Relaxed structures from a DFT study of the aqueous equilibrium C4H14N3⁺ ⇌ C4H13N3 + H⁺; ligand, in any protonation state: diethylenetriamine

They can include metastable forms and fragments. Learned potentials proposed many of the starting structures.

A dissolved species (4 C, 14 H and 3 N atoms, charge +1, singlet), relaxed in B3LYP-D4 in a continuum of water:
21
pbc="F F F"
N -1.287 -0.438 1.394
C -2.018 -0.371 0.116
C -1.216 0.373 -0.952
N 0.011 -0.34 -1.319
C 1.275 0.375 -1.218
C 1.671 0.666 0.227
N 1.466 -0.53 1.089
H -1.715 -1.127 2.016
H -1.355 0.459 1.882
H -2.198 -1.401 -0.228
H -3.006 0.114 0.233
H -0.972 1.385 -0.583
H -1.863 0.517 -1.835
H -0.076 -0.762 -2.24
H 1.288 1.345 -1.758
H 2.049 -0.26 -1.679
H 1.059 1.469 0.662
H 2.725 0.973 0.279
H 0.399 -0.669 1.226
H 1.871 -1.378 0.675
H 1.893 -0.401 2.013

A dissolved species (4 C, 14 H and 3 N atoms, charge +1, singlet), relaxed in B3LYP-D4 in a continuum of water:
21
pbc="F F F"
N 0.143 0.15 -1.898
C -0.438 1.275 -1.114
C 0.464 1.642 0.069
N 1.069 0.491 0.725
C 0.267 -0.281 1.669
C -0.778 -1.198 1.025
N -0.231 -1.939 -0.124
H 0.113 -0.752 -1.295
H -0.393 -0.018 -2.757
H -0.562 2.143 -1.776
H -1.435 0.95 -0.793
H -0.137 2.273 0.756
H 1.289 2.267 -0.306
H 1.933 0.782 1.177
H -0.262 0.363 2.404
H 0.972 -0.906 2.241
H -1.64 -0.615 0.668
H -1.161 -1.869 1.815
H -0.918 -2.614 -0.466
H 0.592 -2.48 0.155
H 1.114 0.336 -2.173

A dissolved species (4 C, 14 H and 3 N atoms, charge +1, singlet), relaxed in B3LYP-D4 in a continuum of water:
21
pbc="F F F"
N 1.049 2.063 1.63
C 0.631 0.798 2.235
C 0.793 -0.336 1.233
N 0.018 -0.02 -0.001
C 0.275 -0.892 -1.182
C -0.782 -0.625 -2.243
N -2.117 -0.832 -1.679
H 0.716 2.856 2.179
H 2.068 2.131 1.597
H -0.43 0.88 2.522
H 1.193 0.525 3.147
H 0.43 -1.293 1.63
H 1.845 -0.45 0.931
H 0.215 0.969 -0.232
H 1.289 -0.684 -1.548
H 0.229 -1.933 -0.829
H -0.555 -1.264 -3.116
H -0.704 0.422 -2.579
H -2.33 -1.829 -1.607
H -2.833 -0.419 -2.277
H -0.998 -0.066 0.188

A dissolved species (4 C, 14 H and 3 N atoms, charge +1, singlet), relaxed in B3LYP-D4 in a continuum of water:
21
pbc="F F F"
N -1.074 0.966 -1.231
C -1.958 0.48 -0.131
C -1.305 -0.662 0.642
N -0.124 -0.217 1.379
C 1.153 -0.857 1.082
C 1.682 -0.558 -0.322
N 1.618 0.877 -0.643
H -1.064 0.3 -2.013
H -0.035 1.087 -0.925
H -2.913 0.167 -0.577
H -2.143 1.332 0.538
H -1.052 -1.48 -0.056
H -2.067 -1.066 1.328
H -0.297 -0.238 2.381
H 1.879 -0.48 1.821
H 1.124 -1.961 1.194
H 2.707 -0.963 -0.39
H 1.082 -1.097 -1.075
H 2.15 1.074 -1.493
H 2.04 1.436 0.102
H -1.404 1.861 -1.609

A dissolved species with 12 outer waters (4 C, 38 H, 3 N and 12 O atoms, charge +1, singlet), relaxed in B3LYP-D4 in a continuum of water:
57
pbc="F F F"
N 2.178 -1.018 1.992
C 2.648 -2.189 1.245
C 2.762 -1.926 -0.248
N 1.485 -1.416 -0.832
C 1.37 -1.575 -2.311
C 0.023 -1.085 -2.817
N -1.08 -1.911 -2.31
H 2.237 -1.21 2.994
H 2.771 -0.2 1.823
H 1.938 -3.016 1.414
H 3.64 -2.543 1.578
H 3.021 -2.859 -0.765
H 3.533 -1.175 -0.471
H 1.413 -0.39 -0.624
H 2.187 -0.997 -2.764
H 1.52 -2.639 -2.543
H 0.074 -1.073 -3.92
H -0.14 -0.047 -2.49
H -1.048 -2.838 -2.741
H -1.972 -1.499 -2.588
H 0.687 -1.88 -0.381
O -3.11 0.811 -1.632
H -3.766 1.521 -1.7
H -3.594 0.049 -1.215
O -1.831 -2.342 0.354
H -1.476 -2.172 -0.563
H -1.39 -1.681 0.935
O -1.088 1.501 0.094
H -1.816 1.24 -0.521
H -0.96 0.757 0.737
O -0.505 -0.447 1.88
H 0.486 -0.636 1.871
H -0.668 0.019 2.732
O 1.546 1.389 -0.619
H 0.585 1.482 -0.404
H 2.025 1.568 0.226
O 2.947 1.977 1.69
H 3.59 2.675 1.496
H 2.264 2.408 2.26
O 0.866 3.092 3.108
H 1.085 3.819 3.711
H 0.389 3.512 2.337
O -4.895 -3.008 -2.629
H -4.608 -3.923 -2.481
H -4.409 -2.729 -3.421
O -0.708 1.092 4.18
H -1.586 1.455 4.368
H -0.18 1.857 3.844
O -0.407 4.018 0.925
H -0.766 3.146 0.634
H 0.29 4.21 0.258
O -4.267 -1.349 -0.453
H -3.438 -1.732 -0.072
H -4.499 -1.952 -1.194
O 1.638 4.188 -1.02
H 1.675 3.206 -1.061
H 1.335 4.465 -1.898

A dissolved species with 12 outer waters (4 C, 38 H, 3 N and 12 O atoms, charge +1, singlet), relaxed in B3LYP-D4 in a continuum of water:
57
pbc="F F F"
N 1.394 -0.464 2.204
C 1.959 -1.561 1.409
C 2.57 -1.099 0.096
N 1.583 -0.427 -0.797
C 2.042 -0.29 -2.212
C 0.979 0.325 -3.112
N -0.131 -0.603 -3.373
H 1.075 -0.831 3.103
H 2.118 0.224 2.423
H 1.158 -2.289 1.203
H 2.756 -2.104 1.948
H 2.964 -1.972 -0.441
H 3.396 -0.393 0.26
H 1.401 0.542 -0.439
H 2.94 0.343 -2.198
H 2.33 -1.29 -2.569
H 1.484 0.644 -4.04
H 0.573 1.232 -2.639
H 0.179 -1.355 -3.993
H -0.883 -0.118 -3.866
H 0.681 -0.947 -0.767
O -3.166 1.168 -2.46
H -3.406 0.355 -2.973
H -3.924 1.763 -2.557
O 1.312 2.268 0.019
H 2.013 2.389 0.707
H 0.498 2.064 0.534
O -3.4 -2.966 -1.705
H -3.967 -2.612 -0.988
H -2.496 -2.651 -1.463
O -0.704 1.185 1.554
H -1.449 0.767 1.066
H -0.004 0.482 1.722
O -2.763 0.157 0.05
H -3.524 -0.43 0.243
H -2.962 0.578 -0.824
O -4.847 -1.704 0.389
H -4.913 -2.171 1.237
H -5.749 -1.395 0.203
O -1.001 -1.71 -1.042
H -1.563 -1.032 -0.6
H -0.789 -1.318 -1.948
O -3.691 -1.181 -3.764
H -4.583 -1.258 -4.136
H -3.648 -1.867 -3.048
O 1.812 2.626 4.365
H 0.838 2.639 4.185
H 1.966 1.801 4.851
O 3.225 2.596 1.977
H 3.845 1.837 2.052
H 2.731 2.603 2.832
O -0.852 2.729 3.744
H -0.898 2.133 2.949
H -1.425 2.317 4.408
O 5.008 0.428 2.28
H 4.488 -0.358 2.51
H 5.418 0.2 1.431

A dissolved species with 12 outer waters (4 C, 38 H, 3 N and 12 O atoms, charge +1, singlet), relaxed in B3LYP-D4 in a continuum of water:
57
pbc="F F F"
N 1.775 0.935 2.535
C 2.074 -0.498 2.411
C 2.719 -0.839 1.076
N 1.768 -0.65 -0.06
C 2.321 -1.004 -1.401
C 1.454 -0.474 -2.532
N 0.05 -0.876 -2.394
H 1.228 1.103 3.382
H 2.643 1.465 2.644
H 1.135 -1.061 2.52
H 2.757 -0.855 3.202
H 3.031 -1.891 1.062
H 3.598 -0.208 0.881
H 1.444 0.325 -0.074
H 3.331 -0.579 -1.473
H 2.4 -2.1 -1.43
H 1.913 -0.824 -3.474
H 1.498 0.627 -2.541
H -0.033 -1.892 -2.324
H -0.478 -0.606 -3.227
H 0.936 -1.258 0.124
O -0.872 2.656 4.387
H -0.008 2.839 4.786
H -0.889 3.194 3.554
O -0.994 4.044 2.036
H -0.43 3.484 1.44
H -0.559 4.91 2.061
O 2.766 2.744 -0.965
H 1.934 2.588 -0.456
H 3.242 1.901 -0.914
O -2.531 -0.239 -4.17
H -3.105 -0.173 -4.948
H -2.76 0.544 -3.607
O -3.084 1.752 -2.385
H -2.746 2.63 -2.616
H -2.472 1.415 -1.677
O -2.112 -0.907 1.464
H -1.813 -0.554 2.335
H -1.445 -1.588 1.222
O 0.492 2.328 0.549
H -0.198 1.751 0.127
H 0.896 1.789 1.299
O -1.288 -0.017 3.962
H -0.453 -0.465 4.164
H -1.1 0.946 4.094
O -1.339 0.697 -0.619
H -1.678 0.153 0.135
H -0.833 0.059 -1.214
O -3.164 -2.326 -2.503
H -3.913 -2.799 -2.896
H -2.948 -1.603 -3.144
O -0.147 -2.621 0.523
H -0.499 -3.14 -0.249
H 0.231 -3.274 1.132
O -1.217 -3.962 -1.559
H -0.621 -4.215 -2.28
H -1.904 -3.378 -1.974

A dissolved species with 12 outer waters (4 C, 38 H, 3 N and 12 O atoms, charge +1, singlet), relaxed in B3LYP-D4 in a continuum of water:
57
pbc="F F F"
N -1.908 2.537 -1.044
C -2.415 2.128 -2.364
C -1.285 1.879 -3.36
N -0.45 0.716 -2.992
C 0.986 0.959 -2.798
C 1.311 1.897 -1.642
N 0.615 1.507 -0.39
H -2.64 2.442 -0.339
H -1.654 3.527 -1.059
H -2.992 1.2 -2.237
H -3.103 2.88 -2.793
H -0.662 2.785 -3.45
H -1.731 1.709 -4.353
H -0.538 0.009 -3.72
H 1.464 1.385 -3.701
H 1.457 -0.019 -2.611
H 1.015 2.932 -1.864
H 2.395 1.887 -1.463
H -0.417 1.761 -0.495
H 0.721 0.498 -0.194
H 1.01 2.003 0.427
O 0.024 0.908 3.512
H -0.818 1.194 3.082
H 0.74 1.373 3.025
O -1.158 -3.487 -2.293
H -1.358 -2.597 -1.906
H -1.959 -4.013 -2.15
O 3.4 -0.147 1.122
H 2.634 -0.593 0.68
H 4.116 -0.126 0.47
O 1.046 -1.312 0.318
H 1.119 -2.229 -0.05
H 0.824 -1.452 1.274
O -1.412 -1.034 -1.1
H -1.103 -0.341 -1.768
H -0.632 -1.164 -0.52
O -0.226 -4.175 2.084
H -1.192 -4.25 2.092
H -0.035 -3.283 2.455
O 2.085 2.089 2.031
H 2.695 1.366 1.747
H 2.647 2.801 2.37
O 0.619 -1.692 3
H 1.57 -1.734 3.258
H 0.331 -0.769 3.227
O 0.909 -3.94 -0.463
H 0.174 -3.884 -1.116
H 0.47 -4.127 0.399
O -2.375 1.663 2.404
H -2.718 1.057 1.699
H -2.352 2.541 1.996
O 3.366 -1.703 3.415
H 3.664 -1.183 4.176
H 3.525 -1.128 2.631
O -3.358 -0.035 0.508
H -3.787 -0.802 0.916
H -2.654 -0.413 -0.082

A dissolved species with 12 outer waters (4 C, 38 H, 3 N and 12 O atoms, charge +1, singlet), relaxed in B3LYP-D4 in a continuum of water:
57
pbc="F F F"
N -1.913 1.301 0.068
C -2.944 1.298 -0.978
C -2.375 1.692 -2.34
N -1.418 0.695 -2.862
C -0.056 1.155 -3.162
C 0.72 1.65 -1.948
N 0.676 0.698 -0.812
H -2.249 0.822 0.903
H -1.713 2.261 0.357
H -3.362 0.281 -1.044
H -3.784 1.976 -0.737
H -1.897 2.683 -2.266
H -3.212 1.803 -3.048
H -1.798 0.296 -3.719
H -0.044 1.975 -3.906
H 0.48 0.303 -3.61
H 0.319 2.605 -1.579
H 1.768 1.817 -2.234
H -0.315 0.705 -0.421
H 0.958 -0.265 -1.08
H 1.303 1.008 -0.046
O 3.121 -2.654 2.429
H 3.734 -3.389 2.578
H 2.402 -3.029 1.864
O -1.112 -2.006 1.076
H -1.19 -1.796 0.111
H -0.58 -1.282 1.496
O 4.253 -0.502 1.141
H 3.878 -1.307 1.575
H 4.291 -0.716 0.184
O -2.061 0.922 3.606
H -2.306 1.805 3.252
H -2.639 0.281 3.133
O 1.12 -3.537 0.77
H 0.244 -3.101 0.943
H 0.937 -4.485 0.688
O 2.297 1.309 1.458
H 2.644 2.149 1.792
H 3.077 0.693 1.369
O -1.29 -1.779 -1.647
H -0.361 -2.01 -1.824
H -1.376 -0.852 -2.028
O 4.26 -1.106 -1.626
H 4.371 -0.335 -2.205
H 4.952 -1.727 -1.903
O 0.251 -0.216 2.593
H 0.926 0.41 2.252
H -0.488 0.324 2.957
O -3.458 -1.068 2.205
H -4.021 -0.73 1.492
H -2.676 -1.464 1.747
O 1.607 -1.994 -1.504
H 2.555 -1.758 -1.596
H 1.55 -2.585 -0.72
O -2.733 3.485 2.649
H -3.367 3.401 1.919
H -1.953 3.89 2.239

A dissolved species with 12 outer waters (4 C, 38 H, 3 N and 12 O atoms, charge +1, singlet), relaxed in B3LYP-D4 in a continuum of water:
57
pbc="F F F"
N -1.598 0.454 -1.207
C -2.094 0.074 -2.537
C -1.191 0.596 -3.653
N 0.148 -0.026 -3.631
C 1.304 0.868 -3.5
C 1.361 1.617 -2.175
N 1.153 0.722 -1.01
H -2.058 -0.1 -0.484
H -1.84 1.428 -1.011
H -2.128 -1.025 -2.589
H -3.123 0.438 -2.714
H -1.105 1.694 -3.575
H -1.677 0.39 -4.62
H 0.274 -0.566 -4.485
H 1.342 1.63 -4.302
H 2.207 0.245 -3.601
H 0.583 2.391 -2.115
H 2.337 2.112 -2.078
H 0.118 0.432 -1.002
H 1.752 -0.11 -1.044
H 1.348 1.218 -0.117
O -2.868 -1.191 1.293
H -3.385 -1.842 1.792
H -2.286 -0.74 1.959
O 0.522 -2.352 -2.144
H 0.307 -1.486 -2.597
H 0.152 -2.293 -1.232
O -4.216 1.231 0.865
H -4.441 1.327 -0.073
H -3.852 0.319 0.947
O -0.454 -0.123 5.445
H -0.185 0.72 5.84
H -0.753 0.103 4.529
O -0.359 -2.392 0.473
H 0.243 -1.867 1.048
H -1.253 -2.044 0.664
O 1.651 -1.709 4.644
H 0.947 -1.13 5.031
H 2.473 -1.432 5.077
O 1.402 -0.849 2.048
H 1.579 -1.198 2.956
H 2.24 -0.974 1.529
O 3.695 -1.116 0.625
H 4.093 -0.24 0.512
H 3.529 -1.445 -0.297
O -1.125 0.214 2.812
H -0.275 -0.071 2.419
H -1.316 1.104 2.423
O 3.189 -2.089 -1.863
H 3.447 -1.464 -2.557
H 2.205 -2.211 -1.982
O 1.647 1.901 1.596
H 1.566 0.98 1.934
H 0.847 2.35 1.909
O -1.924 2.56 1.655
H -2.759 2.174 1.292
H -1.394 2.792 0.877

A dissolved species (4 C, 13 H and 3 N atoms, singlet), relaxed in B3LYP-D4 in a continuum of water:
20
pbc="F F F"
N 2.799 0.899 -0.007
C 2.311 -0.113 0.933
C 0.811 -0.074 1.234
N 0.013 -0.348 0.045
C -1.427 -0.275 0.262
C -2.211 -0.528 -1.028
N -2.012 0.452 -2.099
H 2.631 1.834 0.372
H 2.26 0.849 -0.874
H 2.568 -1.111 0.534
H 2.862 -0.007 1.881
H 0.594 -0.786 2.061
H 0.541 0.931 1.607
H 0.251 -1.278 -0.309
H -1.774 -0.995 1.036
H -1.668 0.734 0.643
H -1.944 -1.527 -1.417
H -3.285 -0.567 -0.783
H -2.305 1.378 -1.781
H -1.015 0.532 -2.31

A dissolved species (4 C, 13 H and 3 N atoms, singlet), relaxed in B3LYP-D4 in a continuum of water:
20
pbc="F F F"
N -0.645 -2.337 1.579
C -1.454 -1.876 0.444
C -1.306 -0.373 0.236
N 0.062 0.001 -0.097
C 0.281 1.44 -0.167
C 1.724 1.781 -0.541
N 2.161 1.351 -1.872
H -1.028 -1.974 2.454
H -0.682 -3.355 1.652
H -2.532 -2.104 0.56
H -1.108 -2.403 -0.461
H -1.973 -0.057 -0.585
H -1.668 0.151 1.15
H 0.687 -0.402 0.604
H -0.402 1.861 -0.927
H 0.034 1.948 0.792
H 2.401 1.333 0.208
H 1.857 2.873 -0.466
H 2.011 0.346 -1.975
H 1.58 1.795 -2.588

A dissolved species (4 C, 13 H and 3 N atoms, singlet), relaxed in B3LYP-D4 in a continuum of water:
20
pbc="F F F"
N -2.468 1.381 0.879
C -2.505 0.18 0.041
C -1.268 -0.066 -0.826
N -0.077 -0.298 -0.017
C 1.141 -0.495 -0.797
C 2.355 -0.694 0.101
N 2.643 0.503 0.897
H -2.389 2.213 0.29
H -1.627 1.37 1.459
H -2.66 -0.696 0.696
H -3.388 0.237 -0.616
H -1.087 0.819 -1.462
H -1.479 -0.912 -1.516
H -0.231 -1.118 0.574
H 1.294 0.398 -1.428
H 1.062 -1.364 -1.486
H 3.229 -0.914 -0.534
H 2.185 -1.595 0.727
H 1.842 0.719 1.493
H 3.43 0.332 1.524

A dissolved species (4 C, 13 H and 3 N atoms, singlet), relaxed in B3LYP-D4 in a continuum of water:
20
pbc="F F F"
N 0.659 -0.517 2.424
C 1.412 0.393 1.557
C 1.681 -0.241 0.194
N 0.452 -0.597 -0.514
C -0.254 0.521 -1.13
C -1.583 0.075 -1.742
N -2.579 -0.43 -0.793
H -0.218 -0.769 1.963
H 0.405 -0.051 3.296
H 0.901 1.366 1.414
H 2.383 0.619 2.03
H 2.317 0.455 -0.395
H 2.261 -1.167 0.341
H 0.663 -1.293 -1.228
H 0.357 1.022 -1.913
H -0.457 1.283 -0.358
H -1.385 -0.713 -2.491
H -2.021 0.924 -2.292
H -2.826 0.305 -0.127
H -2.169 -1.184 -0.238

A dissolved species with 12 outer waters (4 C, 37 H, 3 N and 12 O atoms, singlet), relaxed in B3LYP-D4 in a continuum of water:
56
pbc="F F F"
N -2.629 0.888 -0.658
C -2.895 -0.465 -1.167
C -2.025 -0.924 -2.336
N -0.604 -0.86 -1.988
C 0.282 -1.635 -2.859
C 1.623 -1.911 -2.187
N 2.337 -0.685 -1.795
H -2.896 1.593 -1.348
H -1.63 1.017 -0.488
H -2.762 -1.172 -0.331
H -3.953 -0.521 -1.464
H -2.211 -0.297 -3.226
H -2.328 -1.957 -2.602
H -0.484 -1.171 -1.018
H 0.43 -1.088 -3.806
H -0.169 -2.613 -3.121
H 2.258 -2.467 -2.894
H 1.454 -2.573 -1.318
H 1.822 -0.2 -1.057
H 3.234 -0.943 -1.379
O -3.495 0.95 1.867
H -4.433 1.179 1.944
H -3.256 1.002 0.872
O -0.068 -1.212 1.025
H -0.851 -1.362 1.605
H 0.074 -0.237 1.064
O -2.269 -1.425 2.72
H -2.796 -0.647 2.428
H -1.796 -1.101 3.52
O 2.521 -1.76 1.817
H 2.777 -0.819 1.961
H 1.573 -1.695 1.55
O 2.529 1.12 -3.802
H 3.222 1.755 -3.569
H 2.534 0.431 -3.053
O 0.101 3.315 -0.647
H 0.878 3.884 -0.745
H 0.084 2.748 -1.47
O -0.02 1.705 -2.774
H 0.863 1.618 -3.197
H -0.202 0.789 -2.393
O -0.801 -0.193 4.769
H -1.202 -0.173 5.651
H -1.02 0.682 4.368
O -1.472 2.024 3.285
H -2.295 1.738 2.806
H -1.637 2.925 3.6
O 0.426 1.494 1.348
H -0.212 1.759 2.05
H 0.32 2.163 0.624
O 2.998 0.979 2.071
H 2.067 1.243 1.856
H 3.143 1.278 2.981
O 4.239 -2.732 -0.092
H 3.612 -2.395 0.597
H 5.009 -3.043 0.406

A dissolved species with 12 outer waters (4 C, 37 H, 3 N and 12 O atoms, singlet), relaxed in B3LYP-D4 in a continuum of water:
56
pbc="F F F"
N -2.707 -1.152 -0.445
C -2.385 -2.407 0.25
C -1.159 -3.144 -0.289
N 0.113 -2.581 0.198
C 1.256 -3.013 -0.619
C 2.601 -2.63 -0.021
N 2.824 -1.177 0.008
H -3.046 -1.355 -1.387
H -1.869 -0.583 -0.569
H -2.246 -2.194 1.323
H -3.263 -3.066 0.172
H -1.163 -3.083 -1.389
H -1.229 -4.218 -0.031
H 0.258 -2.928 1.151
H 1.15 -2.563 -1.62
H 1.247 -4.113 -0.757
H 3.388 -3.082 -0.644
H 2.692 -3.081 0.986
H 2.206 -0.731 0.687
H 3.776 -0.978 0.321
O -4.089 0.608 1.011
H -5.028 0.385 1.096
H -3.666 -0.113 0.42
O 2.37 0.233 -2.261
H 1.444 0.037 -2.535
H 2.533 -0.334 -1.432
O -2.817 2.981 0.301
H -2.438 3.21 1.184
H -3.374 2.191 0.493
O 0.029 0.029 1.157
H 0.062 -0.892 0.757
H -0.244 0.616 0.411
O 1.922 2.619 -1.053
H 2.37 3.359 -1.489
H 2.168 1.801 -1.564
O -1.808 3.298 2.866
H -1.84 2.319 2.986
H -0.85 3.53 2.899
O 2.076 1.879 1.627
H 1.412 1.154 1.58
H 2.124 2.199 0.697
O -0.713 1.714 -0.885
H 0.083 2.282 -0.942
H -1.455 2.254 -0.508
O -2.034 0.514 2.924
H -2.832 0.499 2.351
H -1.294 0.282 2.31
O -0.336 -0.126 -2.868
H -0.609 0.562 -2.214
H -0.58 0.235 -3.733
O 0.882 3.959 2.906
H 1.345 3.193 2.473
H 1.244 3.998 3.804
O 4.151 -0.597 -4.163
H 3.485 -0.318 -3.485
H 3.863 -1.478 -4.443

A dissolved species with 12 outer waters (4 C, 37 H, 3 N and 12 O atoms, singlet), relaxed in B3LYP-D4 in a continuum of water:
56
pbc="F F F"
N -2.381 1.238 -0.232
C -2.649 0.291 -1.32
C -1.577 0.177 -2.403
N -0.295 -0.286 -1.867
C 0.666 -0.704 -2.894
C 1.731 -1.644 -2.342
N 2.515 -1.054 -1.247
H -2.161 2.163 -0.61
H -1.561 0.95 0.303
H -2.815 -0.703 -0.87
H -3.595 0.579 -1.806
H -1.425 1.157 -2.89
H -1.953 -0.513 -3.184
H -0.458 -1.059 -1.215
H 1.138 0.195 -3.329
H 0.154 -1.231 -3.723
H 2.422 -1.896 -3.161
H 1.246 -2.586 -2.026
H 1.938 -0.964 -0.408
H 3.273 -1.688 -0.989
O 3.169 -0.496 2.286
H 2.319 -0.038 2.083
H 3.847 -0.034 1.74
O -2.149 -1.878 2.734
H -3.036 -1.832 2.305
H -1.961 -0.95 3.003
O -1.486 0.795 3.309
H -0.709 0.813 2.694
H -2.163 1.331 2.87
O -4.621 -1.586 1.501
H -5.362 -1.862 2.061
H -4.675 -0.594 1.467
O 0.665 0.518 1.65
H 0.745 1.107 0.859
H 0.365 -0.352 1.281
O -4.59 1.128 1.304
H -3.73 1.239 0.766
H -4.423 1.565 2.153
O 5.066 0.853 0.742
H 5.352 1.666 1.185
H 4.563 1.155 -0.056
O -0.794 4.001 -1.373
H -0.178 3.266 -1.124
H -0.805 4.586 -0.601
O 3.477 1.424 -1.412
H 3.141 0.453 -1.459
H 3.858 1.623 -2.281
O -0.163 -1.972 0.818
H 0.623 -2.461 1.149
H -0.868 -2.065 1.503
O 2.307 -3.006 1.611
H 2.342 -3.543 2.417
H 2.704 -2.133 1.865
O 0.807 1.896 -0.709
H 0.403 1.06 -1.13
H 1.745 1.9 -1
